Relaxed structures: P-62m TaN(10-10) on P63/mmc Ru(10-10)

3 cells of TaN(10-10) on 4 of Ru(10-10), with [1-210] along [1-210]; the film is strained by +4.0% and −2.1% in the plane and −1.1% along its normal. The learned potential PET-MAD placed the film on the substrate, for up to three pairs of terminations. DFT then relaxed up to 6 Å on each side of the interface, with the rest of the substrate held and the rest of the film rigid, and the same atoms of each slab alone.

The strained slab of P-62m TaN(10-10) alone (27 N and 27 Ta atoms), relaxed in r2SCAN+rVV10:
54
Lattice="5.3983 0 0 0 8.5338 0 0 0 25.6" pbc="T T F"
Ta 3.187 0.351 6.995
Ta 3.187 3.196 6.995
Ta 3.187 6.04 6.995
N 5.101 0.351 7.075
N 5.101 3.196 7.075
N 5.101 6.04 7.075
Ta 0.312 1.773 8.433
Ta 0.312 4.618 8.433
Ta 0.312 7.463 8.433
N 2.002 0.351 8.652
N 2.002 3.196 8.652
N 2.002 6.041 8.652
N 4.667 0.351 9.717
N 4.667 3.196 9.717
N 4.667 6.04 9.717
Ta 3.038 1.774 9.925
Ta 3.038 4.618 9.925
Ta 3.038 7.463 9.925
Ta 0.35 0.349 11.429
N 2.433 0.352 11.421
Ta 0.35 3.194 11.429
N 2.433 3.197 11.421
Ta 0.35 6.038 11.429
N 2.433 6.041 11.421
Ta 3.029 1.777 12.915
Ta 3.029 4.621 12.915
Ta 3.029 7.466 12.915
N 4.661 0.345 13.156
N 4.661 3.189 13.156
N 4.661 6.034 13.156
N 1.96 0.343 14.141
N 1.96 3.188 14.141
N 1.96 6.032 14.141
Ta 0.334 1.769 14.39
Ta 0.334 4.613 14.39
Ta 0.334 7.458 14.39
Ta 3.057 0.343 15.86
N 5.137 0.346 15.894
Ta 3.057 3.187 15.86
N 5.137 3.191 15.894
Ta 3.057 6.032 15.86
N 5.137 6.035 15.894
Ta 0.381 1.769 17.377
Ta 0.381 4.614 17.377
Ta 0.381 7.459 17.377
N 1.998 0.347 17.709
N 1.998 3.192 17.709
N 1.998 6.036 17.709
N 4.754 0.346 18.629
Ta 3.261 1.773 18.617
N 4.754 3.191 18.629
Ta 3.261 4.618 18.617
N 4.754 6.036 18.629
Ta 3.261 7.462 18.617

The interface (27 N, 40 Ru and 27 Ta atoms), relaxed in r2SCAN+rVV10:
94
Lattice="5.3983 0 0 0 8.5338 0 0 0 38.4" pbc="T T F"
Ru 0.001 3.196 7.389
Ru 2.7 3.196 7.389
Ru 0.001 7.463 7.389
Ru 2.7 7.463 7.389
Ru 1.352 1.063 8.051
Ru 4.051 1.063 8.051
Ru 1.352 5.33 8.051
Ru 4.051 5.33 8.051
Ru 1.349 3.199 9.574
Ru 4.048 3.199 9.574
Ru 1.349 7.466 9.574
Ru 4.048 7.466 9.574
Ru 0 1.065 10.344
Ru 2.699 1.065 10.344
Ru 0 5.332 10.344
Ru 2.699 5.332 10.344
Ru 2.698 3.2 11.928
Ru 5.397 3.2 11.928
Ru 2.698 7.466 11.928
Ru 5.397 7.466 11.928
Ru 1.35 1.069 12.679
Ru 4.052 1.07 12.685
Ru 1.35 5.33 12.679
Ru 4.052 5.329 12.685
Ru 1.35 7.466 14.247
Ru 1.335 3.199 14.284
Ru 4.033 3.199 14.304
Ru 4.038 7.466 14.276
Ru 0.02 1.073 15.023
Ru 2.66 1.064 14.97
Ru 0.02 5.326 15.023
Ru 2.66 5.335 14.97
Ru 2.652 3.2 16.538
Ru 0.07 7.466 16.497
Ru 2.7 7.466 16.59
Ru 5.367 3.199 16.652
Ru 4.038 0.975 17.203
Ru 4.038 5.424 17.203
Ru 1.369 1.051 17.422
Ru 1.37 5.348 17.422
Ta 4.885 7.467 19.132
Ta 4.959 1.784 19.331
Ta 4.959 4.615 19.331
N 1.121 0.363 19.425
N 1.121 6.036 19.425
N 1.107 3.2 19.585
N 3.786 0.337 20.389
N 3.762 3.2 20.389
N 3.786 6.063 20.389
Ta 2.186 7.466 20.637
Ta 2.186 1.779 20.662
Ta 2.186 4.621 20.662
Ta 4.88 0.346 22.138
N 1.576 0.351 22.141
Ta 4.889 3.2 22.147
N 1.576 6.047 22.141
Ta 4.88 6.054 22.138
N 1.583 3.199 22.181
Ta 2.193 1.774 23.642
Ta 2.193 4.624 23.642
Ta 2.183 7.466 23.632
N 3.82 0.354 23.89
N 3.823 3.202 23.893
N 3.82 6.05 23.89
N 1.121 0.35 24.869
N 1.121 3.194 24.869
N 1.121 6.039 24.869
Ta 4.887 1.783 25.111
Ta 4.887 4.628 25.111
Ta 4.887 7.472 25.111
Ta 2.229 0.356 26.587
N 4.288 0.358 26.615
Ta 2.229 3.2 26.587
N 4.288 3.203 26.615
Ta 2.229 6.045 26.587
N 4.288 6.048 26.615
Ta 4.904 1.781 28.1
Ta 4.904 4.626 28.1
Ta 4.904 7.47 28.1
N 1.143 0.357 28.29
N 1.143 3.201 28.29
N 1.143 6.046 28.29
N 3.865 0.356 29.392
N 3.865 3.201 29.392
N 3.865 6.045 29.392
Ta 2.169 1.781 29.591
Ta 2.169 4.626 29.591
Ta 2.169 7.471 29.591
N 1.525 0.358 30.955
N 1.525 3.203 30.955
N 1.525 6.048 30.955
Ta 5.033 0.359 31.056
Ta 5.033 3.203 31.056
Ta 5.033 6.048 31.056

The strained slab of P-62m TaN(10-10) alone (27 N and 27 Ta atoms), relaxed in r2SCAN+rVV10:
54
Lattice="5.3983 0 0 0 8.5338 0 0 0 25.6" pbc="T T F"
Ta 5.016 1.779 6.937
Ta 5.016 4.623 6.937
Ta 5.016 7.468 6.937
N 1.112 0.355 7.074
N 1.112 3.2 7.074
N 1.112 6.045 7.074
N 3.783 0.356 7.904
N 3.783 3.2 7.904
N 3.783 6.045 7.904
Ta 2.201 1.778 8.253
Ta 2.201 4.622 8.253
Ta 2.201 7.467 8.253
N 1.576 0.355 9.741
Ta 4.887 0.356 9.705
N 1.576 3.2 9.741
Ta 4.887 3.201 9.705
N 1.576 6.044 9.741
Ta 4.887 6.045 9.705
Ta 2.2 1.777 11.228
Ta 2.2 4.622 11.228
Ta 2.2 7.466 11.228
N 3.83 0.358 11.46
N 3.83 3.202 11.461
N 3.83 6.047 11.46
N 1.132 0.35 12.447
N 1.132 3.195 12.447
N 1.132 6.039 12.447
Ta 4.898 1.784 12.689
Ta 4.898 4.628 12.689
Ta 4.898 7.473 12.689
Ta 2.24 0.356 14.165
N 4.299 0.359 14.193
Ta 2.24 3.201 14.165
N 4.299 3.203 14.193
Ta 2.24 6.045 14.165
N 4.299 6.048 14.193
Ta 4.915 1.781 15.677
Ta 4.915 4.626 15.677
Ta 4.915 7.471 15.677
N 1.153 0.357 15.867
N 1.153 3.202 15.867
N 1.153 6.046 15.867
N 3.876 0.356 16.97
N 3.876 3.201 16.97
N 3.876 6.046 16.97
Ta 2.179 1.782 17.169
Ta 2.179 4.626 17.169
Ta 2.179 7.471 17.169
N 1.536 0.359 18.533
N 1.536 3.204 18.533
N 1.536 6.048 18.533
Ta 5.043 0.359 18.633
Ta 5.043 3.204 18.633
Ta 5.043 6.048 18.633

The interface (27 N, 40 Ru and 27 Ta atoms), relaxed in r2SCAN+rVV10:
94
Lattice="5.3983 0 0 0 8.5338 0 0 0 38.4" pbc="T T F"
Ru 0.001 3.196 7.24
Ru 2.7 3.196 7.24
Ru 0.001 7.463 7.24
Ru 2.7 7.463 7.24
Ru 1.352 1.063 7.902
Ru 4.051 1.063 7.902
Ru 1.352 5.33 7.902
Ru 4.051 5.33 7.902
Ru 1.349 3.199 9.426
Ru 4.048 3.199 9.426
Ru 1.349 7.466 9.426
Ru 4.048 7.466 9.426
Ru 0 1.065 10.195
Ru 2.699 1.065 10.195
Ru 0 5.332 10.195
Ru 2.699 5.332 10.195
Ru 2.698 3.2 11.78
Ru 5.397 3.2 11.78
Ru 2.698 7.466 11.78
Ru 5.397 7.466 11.78
Ru 1.344 1.066 12.543
Ru 4.052 1.066 12.546
Ru 1.339 5.333 12.536
Ru 4.051 5.333 12.528
Ru 1.327 3.202 14.125
Ru 4.029 3.193 14.14
Ru 1.327 7.465 14.125
Ru 4.028 7.473 14.14
Ru 2.665 1.066 14.825
Ru 2.674 5.333 14.824
Ru 0.007 1.066 14.902
Ru 5.341 5.333 14.889
Ru 2.692 3.181 16.389
Ru 5.379 3.188 16.401
Ru 2.693 7.485 16.389
Ru 5.38 7.478 16.398
Ru 1.348 5.334 17.064
Ru 4.035 1.064 17.18
Ru 3.99 5.333 17.223
Ru 1.451 1.067 17.263
N 1.329 2.43 18.921
N 1.327 8.247 18.922
N 1.388 5.341 19.027
Ta 5.303 3.918 19.123
Ta 5.299 6.761 19.122
Ta 5.212 1.072 19.318
Ta 2.465 2.491 20.564
Ta 2.53 5.34 20.601
N 4.589 5.339 20.615
Ta 2.465 8.188 20.564
N 4.522 2.53 20.653
N 4.523 8.149 20.653
Ta 5.133 3.922 22.12
Ta 5.134 6.757 22.12
Ta 5.117 1.072 22.157
N 1.377 2.496 22.328
N 1.386 5.34 22.341
N 1.377 8.185 22.328
N 4.054 2.501 23.347
N 4.06 5.339 23.335
N 4.054 8.177 23.347
Ta 2.427 1.075 23.569
Ta 2.429 3.92 23.571
Ta 2.429 6.764 23.571
N 1.823 2.502 25.069
Ta 5.152 2.487 25.066
N 1.823 5.347 25.069
Ta 5.152 5.331 25.066
N 1.823 8.191 25.069
Ta 5.152 8.176 25.066
Ta 2.429 1.076 26.57
Ta 2.429 3.921 26.57
Ta 2.429 6.765 26.57
N 4.062 2.494 26.789
N 4.062 5.338 26.789
N 4.062 8.183 26.789
N 1.376 2.495 27.814
N 1.376 5.34 27.814
N 1.376 8.184 27.814
Ta 5.136 1.073 28.011
Ta 5.136 3.918 28.011
Ta 5.136 6.763 28.011
N 4.557 2.494 29.533
N 4.557 5.339 29.533
N 4.557 8.184 29.533
Ta 2.493 2.494 29.557
Ta 2.493 5.339 29.557
Ta 2.493 8.183 29.557
Ta 0.018 1.073 30.864
Ta 0.018 3.918 30.864
Ta 0.018 6.763 30.864
N 1.388 2.495 31.181
N 1.388 5.34 31.181
N 1.388 8.184 31.181

The strained slab of P-62m TaN(10-10) alone (27 N and 27 Ta atoms), relaxed in r2SCAN+rVV10:
54
Lattice="5.3983 0 0 0 8.5338 0 0 0 25.6" pbc="T T F"
N 1.19 2.495 6.654
N 1.19 5.34 6.654
N 1.19 8.185 6.654
Ta 5.284 1.073 7.01
Ta 5.285 3.918 7.01
Ta 5.285 6.763 7.01
Ta 2.392 2.496 8.278
Ta 2.392 5.34 8.278
Ta 2.392 8.185 8.278
N 4.454 2.496 8.383
N 4.454 5.34 8.383
N 4.454 8.185 8.383
Ta 5.057 1.073 9.861
Ta 5.057 3.918 9.861
Ta 5.057 6.763 9.861
N 1.321 2.497 10.054
N 1.321 5.341 10.054
N 1.321 8.186 10.054
N 3.986 2.495 11.076
N 3.986 5.339 11.076
N 3.986 8.184 11.076
Ta 2.363 1.076 11.297
Ta 2.363 3.921 11.297
Ta 2.363 6.765 11.297
N 1.755 2.503 12.799
Ta 5.084 2.488 12.796
N 1.755 5.348 12.799
Ta 5.084 5.332 12.796
N 1.755 8.192 12.799
Ta 5.084 8.177 12.796
Ta 2.361 1.077 14.299
Ta 2.361 3.922 14.299
Ta 2.361 6.766 14.299
N 3.994 2.494 14.518
N 3.994 5.339 14.518
N 3.994 8.184 14.518
N 1.308 2.496 15.544
N 1.308 5.341 15.544
N 1.308 8.185 15.544
Ta 5.068 1.074 15.74
Ta 5.068 3.919 15.74
Ta 5.068 6.763 15.74
Ta 2.425 2.495 17.287
N 4.489 2.495 17.263
Ta 2.425 5.34 17.287
N 4.489 5.34 17.263
Ta 2.425 8.184 17.287
N 4.489 8.184 17.263
Ta 5.349 1.074 18.593
Ta 5.349 3.919 18.593
Ta 5.349 6.763 18.593
N 1.32 2.496 18.911
N 1.32 5.34 18.911
N 1.32 8.185 18.911
